Relaxed surfaces of NaK3S2O8 (P-3m1)

Miller indices refer to the conventional cell with roughly a = 5.7 Å, c = 7.3 Å. A slab's termination, or an adsorbate's site, needn't be the most stable one. Unless it was free, the lattice is the bulk crystal's, which may come from another functional.

A (11-22) slab (15 K, 5 Na, 40 O and 10 S atoms), relaxed in r2SCAN with the first 32 atoms held:
70
Lattice="9.2288 0 0 0 9.8049 0 0 0 28.694" pbc="T T F"
O 4.154 5.839 12.034
Na 2.284 0 12.112
K 6.899 4.902 12.112
O 0.414 3.966 12.189
O 7.078 8.171 12.251
O 0.16 8.869 12.516
K 3.287 3.268 12.891
O 3.413 7.932 12.988
S 8.233 8.171 13.148
S 3.828 6.537 13.311
O 8.648 6.775 13.47
K 8.774 1.634 13.568
O 2.672 5.839 13.943
O 4.983 6.537 14.208
K 5.162 0 14.347
O 2.418 0.936 14.269
Na 0.548 4.902 14.347
O 7.906 8.869 14.425
O 5.342 3.268 14.486
O 7.653 3.966 14.751
K 1.551 8.171 15.126
O 1.677 3.03 15.224
S 6.497 3.268 15.383
S 2.092 1.634 15.546
O 6.912 1.873 15.706
K 7.037 6.537 15.803
O 0.936 0.936 16.178
O 3.247 1.634 16.443
O 0.682 5.839 16.505
Na 8.041 0 16.582
K 3.426 4.902 16.582
O 6.17 3.966 16.66
O 2.575 8.914 7.69
K 3.145 1.504 8.904
O 0.764 7.814 8.933
S 2.191 8.183 8.894
O 3.042 6.968 9.109
O 5.822 0.974 9.801
Na 3.815 4.988 9.902
K 8.52 0.303 9.999
O 8.865 3.242 9.998
O 2.453 9.079 10.083
O 1.957 3.902 10.332
O 5.07 3.125 10.658
K 4.951 8.332 10.655
S 0.761 3.242 10.921
S 5.559 1.762 11.03
O 1.148 1.846 11.285
K 1.238 6.514 11.278
O 4.475 1.072 11.798
O 6.771 1.863 11.858
O 3.554 7.942 16.836
O 5.849 8.733 16.896
K 9.087 3.291 17.416
O 9.177 7.959 17.409
S 4.766 8.042 17.664
S 0.335 6.563 17.773
K 5.374 1.473 18.039
O 5.255 6.68 18.036
O 8.368 5.902 18.362
O 7.872 0.726 18.611
O 1.459 6.563 18.696
K 1.805 9.502 18.695
Na 6.51 4.817 18.792
O 4.503 8.831 18.893
O 7.282 2.837 19.585
S 8.134 1.622 19.8
O 0.332 1.991 19.761
K 7.18 8.301 19.79
O 7.75 0.891 21.004

A (10-10) slab (18 K, 6 Na, 48 O and 12 S atoms), relaxed in r2SCAN with the first 32 atoms held:
84
Lattice="7.2887 0 0 0 11.3218 0 0 0 30.2674" pbc="T T F"
Na 0 2.83 12.682
K 3.644 2.83 12.682
Na 0 8.491 12.682
K 3.644 8.491 12.682
O 1.43 1.209 13.619
O 1.43 4.452 13.619
O 1.43 6.869 13.619
O 1.43 10.113 13.619
S 1.955 0 14.317
O 3.417 0 14.317
K 6.019 0 14.317
S 1.955 5.661 14.317
O 3.417 5.661 14.317
K 6.019 5.661 14.317
O 5.859 2.83 14.555
O 5.859 8.491 14.555
O 1.43 0 15.712
O 1.43 5.661 15.712
K 1.27 2.83 15.951
O 3.871 2.83 15.951
S 5.334 2.83 15.951
K 1.27 8.491 15.951
O 3.871 8.491 15.951
S 5.334 8.491 15.951
O 5.859 1.622 16.649
O 5.859 4.039 16.649
O 5.859 7.283 16.649
O 5.859 9.7 16.649
Na 0 0 17.585
K 3.644 0 17.585
Na 0 5.661 17.585
K 3.644 5.661 17.585
Na 0.206 0 8.018
K 3.23 5.661 8.319
O 1.305 1.68 8.71
O 1.306 9.642 8.71
O 1.155 4.082 8.808
O 1.155 7.239 8.808
O 3.306 3.014 9.121
O 3.306 8.307 9.122
S 1.855 2.897 9.355
K 5.931 2.909 9.416
S 1.855 8.424 9.355
K 5.931 8.413 9.416
O 5.876 0 9.566
O 5.577 5.661 9.647
O 1.568 2.812 10.82
O 1.568 8.509 10.821
K 1.398 0 11.023
S 5.416 0 10.986
O 3.96 0 11.076
K 1.086 5.661 11.056
S 5.184 5.661 11.077
O 3.724 5.66 11.207
O 5.972 1.212 11.655
O 5.771 4.453 11.735
O 5.77 6.869 11.735
O 5.972 10.11 11.656
O 1.518 1.622 18.533
O 1.518 4.039 18.533
O 1.316 7.28 18.612
O 1.316 9.703 18.612
O 3.565 2.831 19.061
S 2.104 2.831 19.191
K 6.202 2.831 19.211
O 3.328 8.492 19.191
K 5.891 8.491 19.244
S 1.873 8.492 19.282
O 5.72 5.679 19.447
O 5.72 11.304 19.447
O 1.711 2.83 20.62
O 1.413 8.492 20.701
K 1.358 0.079 20.851
S 5.434 0.067 20.912
K 1.358 5.583 20.851
S 5.434 5.594 20.913
O 3.983 0.184 21.146
O 3.983 5.477 21.146
O 6.133 1.252 21.459
O 6.134 4.409 21.459
O 5.983 6.811 21.558
O 5.982 10.171 21.557
K 4.058 2.831 21.948
Na 7.082 8.492 22.249

A (10-11) slab (18 K, 6 Na, 48 O and 12 S atoms), relaxed in r2SCAN with the first 28 atoms held:
84
Lattice="5.6609 0 0 0 17.5681 0 0 0 27.1167" pbc="T T F"
Na 0 6.048 11.848
Na 2.83 14.832 11.848
K 2.83 4.082 12.495
K 0 12.866 12.495
O 0 3.817 12.604
O 2.83 12.601 12.604
O 0 1.388 12.653
O 2.83 10.172 12.653
O 1.622 6.712 13.423
O 4.039 6.712 13.423
O 1.209 15.496 13.423
O 4.452 15.496 13.423
S 0 2.602 13.469
S 2.83 11.386 13.469
K 2.83 0.288 13.882
K 0 9.072 13.882
O 1.209 2.648 14.341
O 4.452 2.648 14.341
S 2.83 6.758 14.295
O 1.622 11.432 14.341
O 4.039 11.432 14.341
S 0 15.542 14.295
O 2.83 7.972 15.111
O 0 16.756 15.111
O 2.83 5.543 15.16
O 0 14.327 15.16
K 0 5.278 15.269
K 2.83 14.062 15.269
O 5.581 8.35 7.923
O 2.91 17.129 7.924
K 0.228 5.806 8.034
K 2.601 14.584 8.035
Na 3.247 8.601 8.106
Na 5.244 17.381 8.106
O 3.731 4.151 8.325
O 4.761 12.928 8.325
O 5.6 15.188 8.55
O 2.89 6.409 8.551
S 2.609 0.045 9.302
O 1.323 0.782 9.284
S 3.118 5.111 9.255
S 0.22 8.831 9.302
O 1.506 9.57 9.285
S 5.372 13.89 9.254
O 3.741 0.89 9.741
O 4.748 9.674 9.743
O 1.825 4.616 9.79
O 1.003 13.397 9.793
K 5.505 2.812 10.122
K 2.986 11.595 10.124
O 0.349 7.676 10.228
O 2.482 16.461 10.231
O 4.045 5.34 10.395
O 4.442 14.12 10.393
K 2.941 7.974 11.274
K 5.55 16.758 11.274
Na 2.802 3.347 16.065
Na 0.029 12.131 16.066
O 5.609 7.507 16.353
O 2.883 16.292 16.353
O 2.768 1.125 16.51
O 0.063 9.908 16.51
K 5.623 1.378 16.761
K 2.868 10.162 16.761
S 0.038 8.625 17.31
S 2.792 17.409 17.311
O 4.475 3.946 17.435
O 4.016 12.729 17.434
O 1.23 4.067 17.545
O 1.6 12.852 17.546
K 2.97 6.451 18.069
O 1.271 8.566 18.113
K 5.521 15.236 18.07
O 1.559 17.35 18.113
O 4.52 8.672 18.196
O 3.971 17.457 18.196
S 5.639 4.096 18.381
S 2.853 12.879 18.382
O 5.529 5.358 19.098
O 2.964 14.142 19.099
K 2.81 2.251 19.326
O 5.657 2.914 19.272
K 0.02 11.035 19.326
O 2.834 11.698 19.272

A (01-12) slab (12 K, 4 Na, 32 O and 8 S atoms), relaxed in r2SCAN with the first 26 atoms held:
56
Lattice="5.6609 0 0 0 12.2173 0 0 0 27.8696" pbc="T T F"
K 2.83 0.554 11.542
O 0 0.65 11.812
O 1.209 5.539 11.884
O 4.452 5.539 11.884
S 0 6.412 11.878
Na 2.83 3.934 12.472
K 0 10.043 12.472
S 0 1.457 13.066
O 1.209 2.33 13.061
O 4.452 2.33 13.061
O 0 7.219 13.133
K 2.83 7.315 13.403
O 2.83 11.219 13.63
O 0 0.584 14.24
K 0 4.488 14.467
O 2.83 4.585 14.737
O 1.622 9.473 14.809
O 4.039 9.473 14.809
S 2.83 10.347 14.803
K 2.83 1.76 15.397
Na 0 7.869 15.397
S 2.83 5.391 15.991
O 1.622 6.265 15.986
O 4.039 6.265 15.986
O 2.83 11.153 16.057
K 0 11.25 16.328
O 2.83 3.591 8
K 0 8.911 8.642
O 2.83 8.78 8.906
O 1.622 1.732 9.051
O 4.039 1.732 9.051
S 2.83 2.59 9.063
Na 0 0.174 9.511
K 2.83 6.089 9.71
S 2.83 9.689 10.092
O 1.611 10.546 10.052
O 4.05 10.546 10.052
O 2.83 3.336 10.38
K 0 3.336 10.474
O 0 7.25 10.67
O 2.83 8.882 11.327
O 0 2.922 16.543
O 2.83 4.554 17.2
K 2.83 8.468 17.396
O 0 8.468 17.49
O 1.219 1.257 17.817
O 4.441 1.257 17.817
S 0 2.115 17.777
K 0 5.714 18.16
Na 2.83 11.629 18.358
S 0 9.214 18.807
O 1.209 10.071 18.818
O 4.452 10.071 18.818
O 0 3.023 18.964
K 2.83 2.892 19.227
O 0 8.212 19.87
